Relaxed point defects in RuSi (P213)

Each is one defect in a periodic cell, named by the atoms that it adds and removes. Nearby atoms may have rearranged, and its site needn't be the most stable one. Unless it was free, the lattice is the bulk crystal's, which may come from another functional.

One Ru vacancy (Ru35Si36), relaxed in r2SCAN:
71
Lattice="0 9.4105 4.7052 9.4105 -4.7052 0 14.1157 -14.1157 -14.1157" pbc="T T T"
Si 15.966 -12.268 -12.266
Ru 13.614 -11.236 -12.298
Si 18.41 -13.686 -11.356
Si 13.711 -9.002 -11.333
Ru 20.604 -14.687 -11.211
Ru 15.909 -9.987 -11.186
Ru 17.045 -12.322 -9.983
Ru 21.74 -12.338 -9.987
Ru 17.028 -7.629 -9.987
Si 14.541 -11.353 -9.819
Si 19.241 -11.348 -9.82
Si 14.516 -6.605 -9.802
Si 12.171 -9.839 -9.003
Si 16.878 -9.819 -8.997
Si 21.618 -9.799 -9.009
Ru 19.393 -8.826 -8.853
Ru 9.984 -8.848 -8.835
Ru 14.673 -8.833 -8.831
Ru 8.839 -6.488 -7.63
Ru 13.533 -6.467 -7.647
Ru 18.237 -6.468 -7.648
Si 11.358 -7.475 -7.463
Si 20.789 -7.473 -7.495
Si 16.033 -7.431 -7.483
Si 13.77 -4.216 -6.777
Si 18.41 -8.989 -6.657
Si 13.687 -9.001 -6.636
Ru 15.896 -9.984 -6.489
Ru 11.187 -5.274 -6.496
Ru 15.932 -5.201 -6.534
Ru 17.03 -7.624 -5.291
Ru 12.345 -2.933 -5.289
Ru 12.32 -7.629 -5.25
Si 14.534 -6.63 -5.163
Si 9.832 -6.652 -5.118
Si 9.825 -1.946 -5.129
Si 7.478 -5.108 -4.29
Si 12.193 -5.122 -4.308
Si 16.891 -5.115 -4.298
Ru 14.691 -4.137 -4.153
Ru 5.278 -4.13 -4.144
Ru 9.989 -4.14 -4.137
Ru 4.162 -1.782 -2.93
Ru 8.835 -1.791 -2.933
Ru 13.541 -1.798 -2.919
Si 6.637 -2.751 -2.759
Si 16.055 -2.777 -2.762
Si 11.343 -2.787 -2.735
Si 9.018 -4.297 -1.908
Si 13.659 -4.281 -1.938
Si 8.995 0.392 -1.924
Ru 11.172 -5.281 -1.766
Ru 11.181 -0.584 -1.764
Ru 6.484 -0.538 -1.79
Ru 7.646 -2.938 -0.582
Ru 7.633 1.779 -0.565
Ru 2.878 1.816 -0.499
Si 5.102 -1.916 -0.427
Si 5.11 2.776 -0.41
Si 9.895 -2.073 -0.34
Si 7.479 -0.455 0.417
Si 12.168 -0.413 0.434
Si 2.631 -0.343 0.483
Ru 5.267 0.58 0.56
Ru 9.97 0.554 0.586
Ru 4.134 2.928 1.794
Ru 8.835 2.922 1.78
Si 6.645 1.935 1.929
Si 11.353 1.953 1.932
Si 4.291 5.127 2.762
Ru 6.487 4.131 2.918

One Si vacancy (Ru80Si79, charge -2), relaxed in r2SCAN:
159
Lattice="4.7053 9.4105 9.4105 9.4105 -4.7053 9.4105 4.7053 9.4105 -9.4105" pbc="T T T"
Ru 6.496 8.835 -6.487
Si 5.111 7.483 -5.126
Si 7.48 9.021 -4.308
Si 7.459 13.694 -4.306
Ru 5.265 5.274 -4.137
Ru 5.274 9.968 -4.132
Ru 4.135 7.615 -2.906
Ru 8.839 7.629 -2.918
Ru 8.846 12.338 -2.916
Si 6.64 6.649 -2.769
Si 6.634 11.361 -2.781
Si 4.282 5.11 -1.928
Si 8.996 5.123 -1.935
Si 8.99 9.828 -1.936
Si 8.995 14.54 -1.935
Ru 6.492 4.14 -1.784
Ru 6.487 8.846 -1.78
Ru 11.191 8.862 -1.788
Ru 2.921 1.8 -0.572
Ru 7.619 6.499 -0.562
Ru 12.309 6.514 -0.569
Ru 7.614 11.206 -0.568
Si 5.102 2.782 -0.388
Si 5.111 7.461 -0.416
Si 9.828 7.471 -0.413
Si 9.821 12.181 -0.412
Si 7.473 4.295 0.413
Si 12.208 4.309 0.413
Si 7.468 9.001 0.417
Si 12.183 8.991 0.417
Si 7.469 13.71 0.415
Ru 0.517 0.525 0.524
Si 2.711 4.207 0.472
Ru 5.265 5.261 0.576
Ru 9.97 5.266 0.568
Ru 5.266 9.979 0.569
Ru 9.972 9.975 0.568
Ru 9.971 14.684 0.564
Ru 4.135 2.884 1.845
Ru 8.835 2.918 1.791
Ru 4.14 7.623 1.786
Ru 8.843 7.625 1.79
Ru 13.539 7.633 1.801
Ru 8.842 12.333 1.79
Ru 8.833 17.022 1.808
Si 6.628 1.929 1.95
Si 6.641 6.642 1.94
Si 11.356 6.641 1.937
Si 11.351 11.348 1.941
Si 6.64 11.353 1.94
Si 11.341 16.066 1.936
Si 4.203 0.453 2.736
Si 13.775 5.179 2.729
Si 4.268 5.111 2.764
Si 8.998 5.117 2.769
Si 8.996 9.827 2.772
Si 13.723 9.817 2.782
Si 8.992 14.54 2.769
Ru 6.482 4.14 2.919
Ru 11.194 4.136 2.918
Ru 6.489 8.847 2.923
Ru 11.193 8.846 2.922
Ru 11.193 13.553 2.922
Ru 7.615 1.79 4.145
Ru 7.619 6.493 4.141
Ru 12.333 6.487 4.136
Ru 7.619 11.2 4.143
Ru 12.327 11.203 4.141
Ru 12.325 15.9 4.139
Ru 2.901 1.831 4.16
Ru 12.316 1.786 4.158
Si 14.577 7.431 4.199
Si 5.113 2.758 4.29
Si 9.824 2.765 4.294
Si 5.113 7.481 4.298
Si 9.829 7.466 4.292
Si 9.823 12.179 4.297
Si 14.528 12.185 4.293
Si 7.461 -0.413 5.121
Si 7.468 4.293 5.119
Si 12.185 4.289 5.11
Si 7.468 9 5.131
Si 12.183 8.995 5.112
Si 7.464 13.703 5.13
Si 12.172 13.706 5.124
Ru 5.262 0.569 5.275
Ru 9.965 0.563 5.279
Ru 5.267 5.278 5.274
Ru 9.975 5.261 5.271
Ru 5.261 9.979 5.276
Ru 9.972 9.975 5.276
Ru 14.683 9.982 5.268
Ru 14.676 14.684 5.273
Ru 8.835 -1.783 6.495
Ru 8.84 2.919 6.496
Ru 4.14 7.632 6.497
Ru 8.858 7.617 6.491
Ru 13.562 7.622 6.466
Ru 8.843 12.328 6.497
Ru 13.55 12.331 6.496
Si 6.64 -2.759 6.648
Si 6.638 1.941 6.648
Si 11.361 6.646 6.631
Si 6.645 6.651 6.647
Si 11.345 11.351 6.647
Si 16.055 11.356 6.642
Si 11.346 1.928 6.659
Si 6.636 11.35 6.655
Si 8.992 0.403 7.488
Si 8.996 5.123 7.474
Si 13.696 5.116 7.469
Si 8.986 9.823 7.483
Si 13.699 9.822 7.464
Ru 11.188 -0.568 7.635
Ru 6.489 4.148 7.624
Ru 11.196 4.134 7.628
Ru 6.51 8.844 7.611
Ru 11.204 8.847 7.618
Ru 15.9 8.854 7.621
Ru 15.902 13.555 7.626
Ru 7.612 1.796 8.849
Ru 7.621 6.499 8.846
Ru 12.328 6.496 8.838
Ru 12.331 11.2 8.844
Ru 17.029 11.205 8.848
Ru 12.32 1.763 8.863
Si 9.817 2.768 8.998
Si 5.11 7.512 9.014
Si 9.813 7.485 8.994
Si 14.526 7.476 8.992
Si 14.532 12.179 9.001
Si 9.879 -1.975 9.081
Si 7.468 4.302 9.826
Si 12.172 4.294 9.827
Si 12.173 9.002 9.822
Si 7.425 9.074 9.886
Ru 9.958 0.579 9.982
Ru 9.974 5.275 9.977
Ru 9.98 9.986 9.972
Ru 14.677 9.974 9.982
Ru 8.839 2.928 11.2
Ru 8.84 7.632 11.191
Ru 13.539 7.628 11.198
Si 11.35 1.932 11.348
Si 11.336 6.659 11.35
Si 16.054 11.352 11.355
Si 8.994 5.129 12.176
Si 13.696 5.123 12.18
Si 13.694 9.826 12.181
Ru 11.239 -0.526 12.312
Ru 11.198 4.147 12.325
Ru 15.896 8.845 12.332
Ru 11.173 8.86 12.325
Ru 12.321 6.502 13.55
Ru 12.328 1.805 13.557
Si 9.813 7.483 13.698
Si 14.522 7.477 13.711
Si 12.174 4.3 14.536
Si 13.714 5.121 16.923

One Si vacancy (Ru80Si79, charge -3, atomic moments summing to 1 μB), relaxed in r2SCAN:
159
Lattice="4.7053 9.4105 9.4105 9.4105 -4.7053 9.4105 4.7053 9.4105 -9.4105" pbc="T T T"
Ru 6.496 8.831 -6.49
Si 5.113 7.479 -5.127
Si 7.48 9.018 -4.312
Si 7.464 13.695 -4.313
Ru 5.267 5.27 -4.138
Ru 5.273 9.962 -4.133
Ru 4.137 7.609 -2.907
Ru 8.84 7.626 -2.921
Ru 8.847 12.338 -2.917
Si 6.642 6.645 -2.771
Si 6.639 11.358 -2.787
Si 4.283 5.105 -1.926
Si 8.997 5.119 -1.937
Si 8.991 9.826 -1.941
Si 8.997 14.538 -1.939
Ru 6.493 4.137 -1.785
Ru 6.489 8.841 -1.781
Ru 11.191 8.858 -1.789
Ru 2.927 1.798 -0.572
Ru 7.621 6.495 -0.565
Ru 12.31 6.511 -0.572
Ru 7.615 11.203 -0.57
Si 5.109 2.773 -0.392
Si 5.11 7.454 -0.416
Si 9.829 7.467 -0.415
Si 9.822 12.179 -0.416
Si 7.474 4.292 0.413
Si 12.21 4.308 0.412
Si 7.47 8.998 0.414
Si 12.184 8.989 0.414
Si 7.472 13.708 0.412
Ru 0.516 0.518 0.519
Si 2.703 4.199 0.477
Ru 5.267 5.255 0.577
Ru 9.971 5.261 0.567
Ru 5.269 9.974 0.567
Ru 9.972 9.972 0.566
Ru 9.973 14.68 0.561
Ru 4.144 2.873 1.833
Ru 8.838 2.911 1.789
Ru 4.143 7.621 1.784
Ru 8.843 7.621 1.788
Ru 13.538 7.627 1.794
Ru 8.843 12.33 1.788
Ru 8.835 17.017 1.806
Si 6.624 1.934 1.947
Si 6.64 6.636 1.941
Si 11.358 6.637 1.935
Si 11.352 11.345 1.939
Si 6.642 11.35 1.938
Si 11.345 16.064 1.933
Si 4.205 0.449 2.726
Si 13.777 5.176 2.723
Si 4.26 5.092 2.764
Si 8.997 5.111 2.767
Si 8.997 9.822 2.769
Si 13.722 9.809 2.778
Si 8.994 14.537 2.766
Ru 6.49 4.141 2.922
Ru 11.195 4.133 2.918
Ru 6.492 8.845 2.92
Ru 11.192 8.841 2.92
Ru 11.193 13.55 2.919
Ru 7.618 1.787 4.143
Ru 7.623 6.493 4.141
Ru 12.333 6.482 4.134
Ru 7.621 11.198 4.14
Ru 12.328 11.2 4.138
Ru 12.326 15.897 4.138
Ru 2.911 1.821 4.16
Ru 12.319 1.782 4.156
Si 14.583 7.425 4.19
Si 5.115 2.757 4.285
Si 9.825 2.762 4.293
Si 5.117 7.477 4.296
Si 9.831 7.463 4.29
Si 9.824 12.176 4.294
Si 14.531 12.181 4.289
Si 7.46 -0.416 5.117
Si 7.469 4.293 5.12
Si 12.189 4.287 5.109
Si 7.47 8.998 5.129
Si 12.188 8.992 5.108
Si 7.464 13.7 5.128
Si 12.174 13.703 5.121
Ru 5.265 0.566 5.275
Ru 9.967 0.56 5.277
Ru 5.271 5.278 5.274
Ru 9.979 5.259 5.271
Ru 5.264 9.977 5.273
Ru 9.975 9.972 5.272
Ru 14.685 9.983 5.269
Ru 14.678 14.682 5.271
Ru 8.835 -1.786 6.492
Ru 8.843 2.916 6.494
Ru 4.142 7.632 6.498
Ru 8.862 7.616 6.489
Ru 13.567 7.617 6.462
Ru 8.845 12.326 6.493
Ru 13.551 12.33 6.494
Si 6.641 -2.761 6.646
Si 6.638 1.941 6.644
Si 6.648 6.65 6.646
Si 11.366 6.642 6.628
Si 11.348 11.347 6.643
Si 16.059 11.354 6.64
Si 11.347 1.923 6.661
Si 6.638 11.346 6.657
Si 8.992 0.399 7.487
Si 8.999 5.12 7.472
Si 13.7 5.112 7.466
Si 8.99 9.82 7.481
Si 13.7 9.816 7.46
Ru 11.189 -0.572 7.631
Ru 6.492 4.146 7.621
Ru 11.2 4.132 7.626
Ru 6.514 8.842 7.608
Ru 11.208 8.843 7.612
Ru 15.902 8.851 7.619
Ru 15.903 13.552 7.625
Ru 7.611 1.795 8.846
Ru 7.624 6.495 8.842
Ru 12.33 6.493 8.836
Ru 12.334 11.195 8.84
Ru 17.032 11.202 8.845
Ru 12.321 1.758 8.864
Si 9.818 2.765 8.996
Si 5.115 7.509 9.012
Si 9.815 7.482 8.992
Si 14.526 7.472 8.987
Si 14.533 12.176 8.999
Si 9.883 -1.98 9.08
Si 7.469 4.3 9.822
Si 12.175 4.289 9.825
Si 12.175 8.998 9.819
Si 7.428 9.076 9.887
Ru 9.956 0.577 9.978
Ru 9.977 5.271 9.974
Ru 9.984 9.974 9.964
Ru 14.68 9.97 9.979
Ru 8.839 2.926 11.196
Ru 8.842 7.626 11.189
Ru 13.544 7.623 11.194
Si 11.338 6.657 11.348
Si 11.352 1.928 11.351
Si 16.055 11.349 11.353
Si 8.996 5.126 12.173
Si 13.698 5.118 12.179
Si 13.694 9.821 12.178
Ru 11.231 -0.51 12.317
Ru 11.199 4.146 12.32
Ru 15.897 8.843 12.33
Ru 11.175 8.858 12.321
Ru 12.324 6.499 13.548
Ru 12.334 1.81 13.561
Si 9.814 7.481 13.695
Si 14.523 7.474 13.708
Si 12.176 4.298 14.532
Si 13.717 5.119 16.919

One Si vacancy (Ru80Si79, charge -1, atomic moments summing to 1 μB), relaxed in r2SCAN:
159
Lattice="4.7053 9.4105 9.4105 9.4105 -4.7053 9.4105 4.7053 9.4105 -9.4105" pbc="T T T"
Ru 6.502 8.839 -6.483
Si 5.113 7.484 -5.125
Si 7.483 9.021 -4.303
Si 7.458 13.705 -4.286
Ru 5.266 5.275 -4.139
Ru 5.278 9.971 -4.13
Ru 4.138 7.618 -2.908
Ru 8.843 7.628 -2.918
Ru 8.842 12.332 -2.922
Si 6.642 6.648 -2.769
Si 6.629 11.36 -2.775
Si 4.284 5.113 -1.933
Si 8.998 5.123 -1.937
Si 8.991 9.825 -1.934
Si 8.996 14.537 -1.932
Ru 6.492 4.142 -1.785
Ru 6.491 8.845 -1.78
Ru 11.192 8.86 -1.789
Ru 2.92 1.804 -0.57
Ru 7.622 6.498 -0.562
Ru 12.314 6.516 -0.567
Ru 7.618 11.206 -0.568
Si 5.103 2.784 -0.389
Si 5.113 7.464 -0.416
Si 9.831 7.472 -0.412
Si 9.824 12.18 -0.409
Si 7.477 4.294 0.409
Si 12.209 4.308 0.413
Si 7.471 9.002 0.418
Si 12.184 8.988 0.421
Si 7.47 13.711 0.418
Ru 0.521 0.528 0.529
Si 2.724 4.217 0.46
Ru 5.267 5.261 0.573
Ru 9.973 5.267 0.568
Ru 5.269 9.979 0.57
Ru 9.974 9.974 0.569
Ru 9.97 14.686 0.565
Ru 8.835 2.92 1.792
Ru 4.143 7.624 1.786
Ru 8.844 7.624 1.79
Ru 13.543 7.633 1.807
Ru 8.843 12.332 1.791
Ru 8.838 17.025 1.808
Si 6.635 1.922 1.95
Ru 4.124 2.889 1.859
Si 6.645 6.642 1.938
Si 11.356 6.641 1.94
Si 11.351 11.347 1.942
Si 6.642 11.354 1.941
Si 11.342 16.066 1.938
Si 4.213 0.449 2.74
Si 13.776 5.177 2.732
Si 4.283 5.127 2.761
Si 9 5.118 2.77
Si 8.997 9.827 2.773
Si 13.727 9.819 2.787
Si 8.993 14.54 2.77
Ru 6.478 4.135 2.916
Ru 11.195 4.137 2.918
Ru 6.491 8.846 2.924
Ru 11.195 8.846 2.924
Ru 11.195 13.552 2.921
Ru 2.893 1.847 4.14
Ru 7.616 1.79 4.147
Ru 7.618 6.49 4.141
Ru 12.334 6.486 4.138
Ru 7.618 11.199 4.143
Ru 12.326 11.202 4.142
Ru 12.327 15.902 4.141
Ru 12.317 1.786 4.157
Si 14.566 7.435 4.216
Si 5.125 2.755 4.295
Si 9.825 2.765 4.294
Si 5.113 7.481 4.298
Si 9.828 7.466 4.294
Si 9.824 12.179 4.297
Si 14.524 12.187 4.293
Si 7.464 -0.414 5.124
Si 7.471 4.292 5.12
Si 12.184 4.288 5.111
Si 7.47 8.999 5.131
Si 12.18 8.995 5.116
Si 7.465 13.703 5.13
Si 12.173 13.707 5.124
Ru 5.259 0.567 5.273
Ru 9.967 0.562 5.278
Ru 5.267 5.273 5.274
Ru 9.975 5.26 5.273
Ru 5.264 9.978 5.278
Ru 9.972 9.974 5.278
Ru 14.681 9.978 5.266
Ru 14.677 14.682 5.273
Ru 8.838 -1.784 6.496
Ru 8.841 2.917 6.497
Ru 4.14 7.63 6.497
Ru 8.858 7.615 6.493
Ru 13.56 7.623 6.472
Ru 8.845 12.329 6.497
Ru 13.55 12.331 6.496
Si 6.643 -2.762 6.648
Si 6.641 1.936 6.65
Si 6.645 6.65 6.648
Si 11.358 6.645 6.634
Si 11.344 11.352 6.648
Si 16.053 11.357 6.644
Si 11.348 1.93 6.655
Si 6.638 11.351 6.654
Si 8.995 0.403 7.488
Si 8.996 5.121 7.476
Si 13.697 5.117 7.47
Si 8.985 9.824 7.485
Si 13.699 9.824 7.466
Ru 11.189 -0.567 7.635
Ru 6.488 4.143 7.626
Ru 11.197 4.133 7.629
Ru 6.511 8.844 7.614
Ru 11.202 8.848 7.622
Ru 15.902 8.853 7.623
Ru 15.904 13.555 7.625
Ru 7.621 6.497 8.848
Ru 12.328 6.496 8.839
Ru 12.329 11.202 8.844
Ru 17.031 11.205 8.847
Ru 7.617 1.791 8.851
Ru 12.323 1.765 8.86
Si 9.821 2.767 9
Si 5.111 7.512 9.014
Si 9.813 7.483 8.993
Si 14.526 7.477 8.994
Si 14.533 12.181 9.001
Si 9.877 -1.972 9.08
Si 7.468 4.301 9.828
Si 12.174 4.295 9.827
Si 12.175 9.002 9.823
Si 7.428 9.072 9.884
Ru 9.966 0.575 9.988
Ru 9.975 5.274 9.979
Ru 9.98 9.991 9.977
Ru 14.678 9.976 9.981
Ru 8.842 2.925 11.202
Ru 8.84 7.635 11.19
Ru 13.539 7.629 11.199
Si 11.354 1.931 11.345
Si 11.338 6.657 11.351
Si 16.056 11.352 11.355
Si 8.996 5.128 12.177
Si 13.698 5.124 12.18
Si 13.697 9.827 12.182
Ru 11.257 -0.563 12.311
Ru 11.201 4.142 12.327
Ru 15.898 8.845 12.333
Ru 11.175 8.858 12.328
Ru 12.323 6.5 13.55
Ru 12.325 1.793 13.55
Si 9.816 7.478 13.699
Si 14.523 7.476 13.71
Si 12.176 4.298 14.537
Si 13.716 5.119 16.924

One Si vacancy (Ru36Si35, charge -1, atomic moments summing to 1 μB), loosely relaxed in HSE06:
71
Lattice="0 -4.7053 -9.4105 -9.4105 0 4.7053 -4.7053 9.4105 0" pbc="T T T"
Ru -5.285 2.894 -7.609
Si -2.763 -2.763 -7.462
Si -5.044 5.168 -6.698
Si -5.123 -4.3 -6.635
Si -5.123 0.412 -6.648
Ru -7.635 -0.574 -6.476
Ru -2.932 -0.567 -6.481
Ru -7.628 4.123 -6.475
Ru -6.486 -2.914 -5.292
Ru -1.77 -2.94 -5.287
Ru -6.489 1.747 -5.259
Ru -11.195 1.78 -5.29
Si -4.31 -1.925 -5.095
Si -9.012 2.772 -5.118
Si -4.296 2.766 -5.125
Si -8.951 -1.98 -5.037
Si -11.344 -0.416 -4.3
Si -1.921 -0.417 -4.312
Si -6.634 4.293 -4.308
Ru -8.901 -4.192 -4.196
Si -6.69 -0.491 -4.247
Si -11.401 4.367 -4.24
Ru -8.848 0.583 -4.133
Ru -4.125 0.563 -4.127
Ru -8.829 5.291 -4.135
Ru -4.127 5.274 -4.131
Ru -10.003 -1.785 -2.913
Ru -9.992 2.934 -2.938
Ru -5.278 2.919 -2.925
Ru -5.277 7.629 -2.943
Ru -5.287 -1.82 -2.844
Si -7.47 1.936 -2.77
Si -2.757 1.947 -2.774
Si -12.177 1.95 -2.768
Si -7.461 6.629 -2.767
Si -9.895 5.146 -1.974
Si -9.799 0.394 -1.939
Si -5.116 0.41 -1.949
Si -5.118 5.115 -1.949
Ru -7.562 -0.575 -1.803
Ru -2.924 -0.585 -1.781
Ru -12.323 4.123 -1.776
Ru -7.639 4.135 -1.785
Ru -2.929 4.138 -1.788
Ru -11.187 1.771 -0.575
Ru -6.482 1.786 -0.573
Ru -1.8 1.789 -0.588
Ru -11.217 6.547 -0.572
Ru -6.479 6.482 -0.581
Si -8.965 -1.975 -0.486
Si -9.009 2.776 -0.42
Si -4.288 2.767 -0.408
Si -8.979 7.457 -0.407
Si -4.3 7.498 -0.4
Si -6.661 -0.409 0.424
Si -11.342 4.32 0.399
Si -6.646 4.293 0.408
Si -6.613 9.008 0.405
Ru -8.837 0.579 0.556
Ru -4.129 0.57 0.579
Ru -8.835 5.279 0.569
Ru -4.126 5.276 0.568
Ru -9.984 2.928 1.769
Ru -5.275 2.921 1.781
Ru -9.976 7.619 1.775
Si -7.475 1.945 1.944
Si -12.188 6.662 1.928
Si -7.47 6.639 1.959
Si -9.811 0.405 2.776
Si -9.821 5.104 2.773
Ru -12.321 8.837 2.906

One Si vacancy (Ru36Si35, charge -2), relaxed in HSE06:
71
Lattice="0 -4.7053 -9.4105 -9.4105 0 4.7053 -4.7053 9.4105 0" pbc="T T T"
Ru -5.292 2.891 -7.608
Si -2.757 -2.765 -7.467
Si -5.044 5.171 -6.701
Si -5.123 -4.301 -6.636
Si -5.122 0.409 -6.645
Ru -7.627 -0.578 -6.473
Ru -2.93 -0.574 -6.479
Ru -7.625 4.121 -6.477
Ru -6.484 -2.916 -5.287
Ru -1.77 -2.938 -5.288
Ru -6.487 1.74 -5.256
Ru -11.205 1.785 -5.292
Si -4.312 -1.927 -5.094
Si -9.015 2.772 -5.122
Si -4.3 2.762 -5.121
Si -8.943 -1.982 -5.03
Si -11.343 -0.414 -4.302
Si -1.915 -0.414 -4.316
Si -6.628 4.294 -4.311
Ru -8.902 -4.19 -4.196
Si -6.714 -0.509 -4.216
Si -11.404 4.366 -4.238
Ru -8.857 0.595 -4.144
Ru -4.128 0.558 -4.12
Ru -8.825 5.287 -4.138
Ru -4.126 5.279 -4.134
Ru -5.274 7.627 -2.954
Ru -9.999 -1.784 -2.923
Ru -9.991 2.935 -2.938
Ru -5.28 2.917 -2.927
Ru -5.278 -1.85 -2.845
Si -7.471 1.94 -2.76
Si -2.763 1.947 -2.775
Si -12.179 1.95 -2.772
Si -7.459 6.63 -2.768
Si -9.906 5.141 -1.966
Si -5.12 5.114 -1.953
Si -9.796 0.396 -1.943
Si -5.148 0.385 -1.942
Ru -2.93 -0.584 -1.78
Ru -7.584 -0.494 -1.802
Ru -12.334 4.115 -1.782
Ru -7.644 4.141 -1.791
Ru -2.929 4.141 -1.789
Ru -11.191 1.769 -0.581
Ru -6.472 1.812 -0.555
Ru -1.802 1.791 -0.594
Ru -6.476 6.484 -0.583
Si -8.943 -1.975 -0.522
Ru -11.196 6.52 -0.529
Si -9.007 2.774 -0.418
Si -4.284 2.766 -0.405
Si -8.983 7.456 -0.405
Si -4.299 7.501 -0.401
Si -6.663 -0.424 0.392
Si -11.34 4.319 0.387
Si -6.641 4.294 0.408
Si -6.612 9.008 0.401
Ru -8.835 0.59 0.565
Ru -4.126 0.566 0.581
Ru -8.821 5.278 0.578
Ru -4.124 5.275 0.563
Ru -9.992 2.928 1.771
Ru -5.269 2.923 1.788
Ru -9.97 7.627 1.783
Si -7.471 1.945 1.944
Si -12.187 6.67 1.921
Si -7.469 6.636 1.964
Si -9.809 0.405 2.775
Si -9.819 5.104 2.774
Ru -12.317 8.84 2.901

One Si vacancy (Ru36Si35, charge -3, atomic moments summing to 0.9 μB), relaxed in HSE06:
71
Lattice="0 -4.7053 -9.4105 -9.4105 0 4.7053 -4.7053 9.4105 0" pbc="T T T"
Ru -5.287 2.89 -7.611
Si -2.756 -2.76 -7.473
Si -5.035 5.172 -6.7
Si -5.116 -4.3 -6.642
Si -5.12 0.406 -6.644
Ru -7.631 -0.579 -6.477
Ru -2.928 -0.573 -6.48
Ru -7.618 4.125 -6.486
Ru -6.474 -2.916 -5.29
Ru -1.765 -2.936 -5.293
Ru -6.489 1.743 -5.257
Ru -11.2 1.787 -5.295
Si -4.299 -1.935 -5.099
Si -9.015 2.776 -5.121
Si -4.298 2.757 -5.126
Si -8.94 -1.985 -5.033
Si -11.34 -0.41 -4.308
Si -1.918 -0.411 -4.311
Si -6.63 4.293 -4.317
Ru -8.897 -4.188 -4.196
Si -6.715 -0.502 -4.229
Si -11.397 4.375 -4.24
Ru -8.856 0.594 -4.144
Ru -4.127 0.561 -4.124
Ru -8.819 5.28 -4.148
Ru -4.124 5.273 -4.135
Ru -5.266 7.625 -2.958
Ru -10 -1.78 -2.927
Ru -5.272 -1.84 -2.875
Ru -9.989 2.931 -2.94
Ru -5.278 2.918 -2.93
Si -12.174 1.949 -2.773
Si -7.471 1.944 -2.762
Si -2.762 1.95 -2.774
Si -7.465 6.648 -2.772
Si -9.902 5.144 -1.98
Si -5.115 5.115 -1.956
Si -9.796 0.393 -1.941
Si -5.144 0.377 -1.945
Ru -2.917 -0.576 -1.779
Ru -7.589 -0.496 -1.799
Ru -12.328 4.114 -1.786
Ru -7.643 4.144 -1.794
Ru -2.927 4.141 -1.789
Ru -11.184 1.77 -0.583
Ru -6.47 1.81 -0.561
Ru -1.796 1.795 -0.594
Ru -6.471 6.485 -0.584
Si -8.937 -1.982 -0.523
Ru -11.184 6.515 -0.539
Si -9.005 2.776 -0.417
Si -4.281 2.763 -0.409
Si -8.986 7.459 -0.41
Si -4.293 7.502 -0.402
Si -6.655 -0.418 0.386
Si -11.34 4.318 0.381
Si -6.642 4.295 0.397
Si -6.61 9.013 0.403
Ru -8.829 0.592 0.569
Ru -4.123 0.57 0.575
Ru -8.819 5.279 0.576
Ru -4.122 5.275 0.563
Ru -9.992 2.931 1.769
Ru -5.27 2.927 1.781
Ru -9.967 7.632 1.78
Si -7.467 1.948 1.942
Si -12.174 6.669 1.914
Si -7.468 6.639 1.961
Si -9.807 0.402 2.776
Si -9.818 5.105 2.771
Ru -12.314 8.84 2.9

One Si vacancy (Ru36Si35, charge -4), relaxed in HSE06:
71
Lattice="0 -4.7053 -9.4105 -9.4105 0 4.7053 -4.7053 9.4105 0" pbc="T T T"
Ru -5.29 2.885 -7.607
Si -2.761 -2.761 -7.469
Si -5.033 5.172 -6.695
Si -5.118 -4.301 -6.639
Si -5.123 0.404 -6.634
Ru -7.635 -0.577 -6.477
Ru -2.931 -0.576 -6.476
Ru -7.618 4.123 -6.484
Ru -6.484 -2.926 -5.294
Ru -1.769 -2.937 -5.291
Ru -11.205 1.783 -5.288
Ru -6.494 1.74 -5.249
Si -4.313 -1.937 -5.092
Si -9.019 2.775 -5.115
Si -4.305 2.758 -5.122
Si -8.938 -1.989 -5.03
Si -11.343 -0.412 -4.302
Si -1.923 -0.413 -4.302
Si -6.637 4.289 -4.313
Ru -8.902 -4.191 -4.193
Si -6.71 -0.525 -4.227
Si -11.403 4.377 -4.235
Ru -8.858 0.589 -4.139
Ru -4.113 0.577 -4.121
Ru -8.818 5.274 -4.147
Ru -4.137 5.263 -4.125
Ru -5.266 7.617 -2.957
Ru -10.004 -1.781 -2.924
Ru -5.213 -1.803 -2.902
Ru -9.993 2.932 -2.937
Ru -5.284 2.918 -2.923
Si -12.174 1.947 -2.768
Si -7.475 1.943 -2.76
Si -2.762 1.953 -2.767
Si -7.47 6.66 -2.768
Si -9.93 5.174 -1.998
Si -9.802 0.388 -1.936
Si -5.136 0.374 -1.944
Si -5.121 5.113 -1.947
Ru -2.898 -0.565 -1.764
Ru -7.604 -0.499 -1.795
Ru -12.334 4.111 -1.781
Ru -7.652 4.147 -1.791
Ru -2.932 4.141 -1.781
Ru -11.18 1.771 -0.581
Ru -6.473 1.803 -0.563
Ru -1.795 1.799 -0.588
Ru -6.472 6.482 -0.58
Si -8.937 -1.996 -0.523
Ru -11.209 6.498 -0.509
Si -9.008 2.78 -0.412
Si -4.286 2.759 -0.407
Si -9.029 7.46 -0.434
Si -4.296 7.498 -0.398
Si -6.655 -0.431 0.381
Si -11.348 4.311 0.384
Si -6.65 4.296 0.397
Si -6.615 9.013 0.414
Ru -8.83 0.59 0.575
Ru -4.125 0.57 0.578
Ru -8.824 5.284 0.579
Ru -4.127 5.274 0.571
Ru -9.994 2.934 1.774
Ru -5.278 2.93 1.778
Ru -9.963 7.634 1.793
Si -7.47 1.947 1.944
Si -12.169 6.663 1.917
Si -7.473 6.639 1.965
Si -9.81 0.397 2.781
Si -9.821 5.108 2.773
Ru -12.321 8.831 2.904
